Computed properties of ScHfBi (I4/mmm)

ScHfBi was modelled from ScZrBi (I4/mmm; itself a constructed crystal) by replacing Zr by Hf.

We optimised the atoms and lattice with plane-wave r2SCAN in VASP, keeping the symmetry. For comparison we relaxed it with PBEsol (GPAW), the machine-learned potential PET-OMAD-S and optPBE-vdW (VASP).

Computing times, on virtual CPUs of a shared Intel Xeon server
Method | k-points | One run
r2SCAN (VASP) | 8×8×8 | not given
PBEsol (GPAW) | 8×8×8 | 2.1 min on 8 CPUs
optPBE-vdW (VASP) | 8×8×8 | not given
MS2 (VASP) | 8×8×8 | not given
PET-OMAD-S | n/a | under 1 s on 1 CPU
One run is the wall time to compute the 6-atom cell from scratch, at fixed geometry with those k-points, plus any analysis of its bands, orbitals and charges, which differs between methods.

optPBE-vdW is a nonlocal van der Waals functional whose exchange was fitted to molecular dimers. The density of states is a broadened average over interpolated bands, and can be 20% or more from the value at the Fermi level itself.

data_ScHfBi
_symmetry_space_group_name_H-M 'I4/mmm'
_symmetry_Int_Tables_number 139
_cell_length_a 4.213
_cell_length_b 4.213
_cell_length_c 16.117
_cell_angle_alpha 90
_cell_angle_beta 90
_cell_angle_gamma 90
loop_
_atom_site_label
_atom_site_fract_x
_atom_site_fract_y
_atom_site_fract_z
Sc1 0 0 0.1705
Hf1 0 0.5 0
Bi1 0 0 0.3579

Property | r2SCAN | PBEsol | PET-OMAD-S | optPBE-vdW
Formation energy (eV/atom) | −0.465 | −0.466 | −0.466 | −0.376
Volume per atom (Å³) | 23.84 | 23.17 | 23.21 | 24.25
Bulk modulus (GPa) | n/a | n/a | 80 | n/a
Density of states at E_F (states/eV per atom) | 0.90 | 0.95 | n/a | 1.03

It has no band gap in r2SCAN, and the states at the Fermi level are mainly Sc d and Hf d.

At 0 K, PET-OMAD-S finds no imaginary vibration in a supercell of 24 atoms.